Relaxed surfaces of TaNi5Zn2 (I4/mmm)

Miller indices refer to the conventional cell with roughly a = 3.7 Å, c = 14.2 Å. A slab's termination, or an adsorbate's site, needn't be the most stable one. Unless it was free, the lattice is the bulk crystal's, which may come from another functional.

A (001) slab (5 Ni, 1 Ta and 2 Zn atoms), relaxed in RPBE with the first 4 atoms held:
8
Lattice="3.7365 0 0 0 3.7365 0 0 0 20.3468" pbc="T T F"
Zn 0 0 6.289
Zn 1.868 1.868 6.326
Ni 1.868 0 8.051
Ni 0 1.868 8.051
Ta 0 0 9.888
Ni 1.868 1.868 9.863
Ni 1.868 0 11.59
Ni 0 1.868 11.59

A (001) slab with CO added as an adsorbate (1 C, 10 Ni, 1 O, 2 Ta and 4 Zn atoms), relaxed in RPBE with the first 8 atoms held:
18
Lattice="3.7365 3.7365 0 -3.7365 3.7365 0 0 0 20.3468" pbc="T T F"
Zn 0 0 6.289
Zn -1.868 1.868 6.326
Zn 1.868 1.868 6.326
Zn 0 3.736 6.289
Ni 0 1.868 8.051
Ni -1.868 3.736 8.051
Ni 1.868 3.736 8.051
Ni 0 5.605 8.051
Ni -1.826 1.869 9.86
Ni 1.826 1.869 9.86
Ta 0 3.764 9.887
Ta 0 7.447 9.89
Ni -1.868 3.737 11.594
Ni 1.868 3.737 11.594
Ni 0 5.604 11.586
Ni 0 1.874 11.734
C 0 1.929 13.512
O 0 1.962 14.671

A (001) slab with CO added as an adsorbate (1 C, 10 Ni, 1 O, 2 Ta and 4 Zn atoms), relaxed in RPBE with the first 8 atoms held:
18
Lattice="3.7365 3.7365 0 -3.7365 3.7365 0 0 0 20.3468" pbc="T T F"
Zn 0 0 6.289
Zn -1.868 1.868 6.326
Zn 1.868 1.868 6.326
Zn 0 3.736 6.289
Ni 0 1.868 8.051
Ni -1.868 3.736 8.051
Ni 1.868 3.736 8.051
Ni 0 5.605 8.051
Ni 1.868 1.868 9.748
Ta 0 0 9.891
Ni -1.868 1.868 9.91
Ta 0 3.736 9.891
Ni 0.046 1.868 11.654
Ni 1.868 3.69 11.654
Ni -1.868 3.783 11.654
Ni -0.046 5.605 11.653
C 1.868 1.868 12.648
O 1.868 1.868 13.866
